Relaxed crystal structures

Ta24W7Co (Fmmm), relaxed in r2SCAN:
{"group": "Fmmm", "cell": {"a": 9.219, "b": 12.962, "c": 18.523}, "sites": [["Ta", "8c", 0, 0.25, 0.25], ["Ta", "8i", 0, 0, 0.2507], ["Ta", "16j", 0.25, 0.25, 0.129], ["Ta", "16m", 0, 0.1236, 0.3806], ["Ta", "16m", 0, 0.1259, 0.1201], ["Ta", "16n", 0.2492, 0, 0.1292], ["Ta", "16o", 0.2483, 0.3754, 0], ["W", "4a", 0, 0, 0], ["W", "8h", 0, 0.2507, 0], ["W", "16k", 0.25, 0.125, 0.25], ["Co", "4b", 0, 0, 0.5]]}

Ta24VW7 (Fmmm), relaxed in r2SCAN:
{"group": "Fmmm", "cell": {"a": 9.239, "b": 13.006, "c": 18.534}, "sites": [["Ta", "8c", 0, 0.25, 0.25], ["Ta", "8i", 0, 0, 0.2499], ["Ta", "16j", 0.25, 0.25, 0.1295], ["Ta", "16m", 0, 0.1247, 0.3798], ["Ta", "16m", 0, 0.1255, 0.1204], ["Ta", "16n", 0.249, 0, 0.1289], ["Ta", "16o", 0.2498, 0.1252, 0], ["V", "4a", 0, 0, 0], ["W", "4b", 0, 0, 0.5], ["W", "8h", 0, 0.2484, 0], ["W", "16k", 0.25, 0.125, 0.25]]}

Ta24W7Sb (Fmmm), relaxed in r2SCAN:
{"group": "Fmmm", "cell": {"a": 9.284, "b": 12.987, "c": 18.666}, "sites": [["Ta", "8c", 0, 0.25, 0.25], ["Ta", "8i", 0, 0, 0.2494], ["Ta", "16j", 0.25, 0.25, 0.1299], ["Ta", "16m", 0, 0.1244, 0.1209], ["Ta", "16m", 0, 0.1281, 0.3753], ["Ta", "16n", 0.2495, 0, 0.3712], ["Ta", "16o", 0.2423, 0.1283, 0], ["W", "4a", 0, 0, 0], ["W", "8h", 0, 0.2537, 0], ["W", "16k", 0.25, 0.1248, 0.25], ["Sb", "4b", 0, 0, 0.5]]}

TiTa24W7 (Fmmm), relaxed in r2SCAN:
{"group": "Fmmm", "cell": {"a": 9.252, "b": 13.038, "c": 18.546}, "sites": [["Ti", "4a", 0, 0, 0], ["Ta", "8c", 0, 0.25, 0.25], ["Ta", "8i", 0, 0, 0.2502], ["Ta", "16j", 0.25, 0.25, 0.1298], ["Ta", "16m", 0, 0.124, 0.3797], ["Ta", "16m", 0, 0.1274, 0.1216], ["Ta", "16n", 0.2478, 0, 0.1286], ["Ta", "16o", 0.2479, 0.3737, 0], ["W", "4b", 0, 0, 0.5], ["W", "8h", 0, 0.2477, 0], ["W", "16k", 0.25, 0.1249, 0.25]]}

Ta24W7Fe (Fmmm), relaxed in r2SCAN:
{"group": "Fmmm", "cell": {"a": 9.219, "b": 12.968, "c": 18.507}, "sites": [["Ta", "8c", 0, 0.25, 0.25], ["Ta", "8i", 0, 0, 0.2507], ["Ta", "16j", 0.25, 0.25, 0.129], ["Ta", "16m", 0, 0.1232, 0.381], ["Ta", "16m", 0, 0.1259, 0.1201], ["Ta", "16n", 0.2492, 0, 0.1292], ["Ta", "16o", 0.2481, 0.3756, 0], ["W", "4a", 0, 0, 0], ["W", "8h", 0, 0.2506, 0], ["W", "16k", 0.25, 0.1249, 0.25], ["Fe", "4b", 0, 0, 0.5]]}

Ta24W7Mn (Fmmm), relaxed in r2SCAN:
{"group": "Fmmm", "cell": {"a": 9.222, "b": 12.966, "c": 18.501}, "sites": [["Ta", "8c", 0, 0.25, 0.25], ["Ta", "8i", 0, 0, 0.2506], ["Ta", "16j", 0.25, 0.25, 0.1289], ["Ta", "16m", 0, 0.1224, 0.3821], ["Ta", "16m", 0, 0.126, 0.1201], ["Ta", "16n", 0.2489, 0, 0.1294], ["Ta", "16o", 0.2465, 0.3765, 0], ["W", "4a", 0, 0, 0], ["W", "8h", 0, 0.2503, 0], ["W", "16k", 0.25, 0.1251, 0.25], ["Mn", "4b", 0, 0, 0.5]]}

Ta24NbW7 (Fmmm), relaxed in r2SCAN:
{"group": "Fmmm", "cell": {"a": 9.269, "b": 13.054, "c": 18.525}, "sites": [["Ta", "8c", 0, 0.25, 0.25], ["Ta", "8i", 0, 0, 0.2501], ["Ta", "16j", 0.25, 0.25, 0.1299], ["Ta", "16m", 0, 0.1245, 0.3796], ["Ta", "16m", 0, 0.1266, 0.1212], ["Ta", "16n", 0.2498, 0, 0.1297], ["Ta", "16o", 0.248, 0.3741, 0], ["Nb", "4a", 0, 0, 0], ["W", "4b", 0, 0, 0.5], ["W", "8h", 0, 0.2502, 0], ["W", "16k", 0.25, 0.125, 0.25]]}

Ta24W7Bi (Fmmm), relaxed in r2SCAN:
{"group": "Fmmm", "cell": {"a": 9.301, "b": 13.014, "c": 18.698}, "sites": [["Ta", "8c", 0, 0.25, 0.25], ["Ta", "8i", 0, 0, 0.2492], ["Ta", "16j", 0.25, 0.25, 0.1301], ["Ta", "16m", 0, 0.1244, 0.1213], ["Ta", "16m", 0, 0.1292, 0.3738], ["Ta", "16n", 0.2499, 0, 0.1294], ["Ta", "16o", 0.2396, 0.1296, 0], ["W", "4a", 0, 0, 0], ["W", "8h", 0, 0.2527, 0], ["W", "16k", 0.25, 0.1248, 0.25], ["Bi", "4b", 0, 0, 0.5]]}
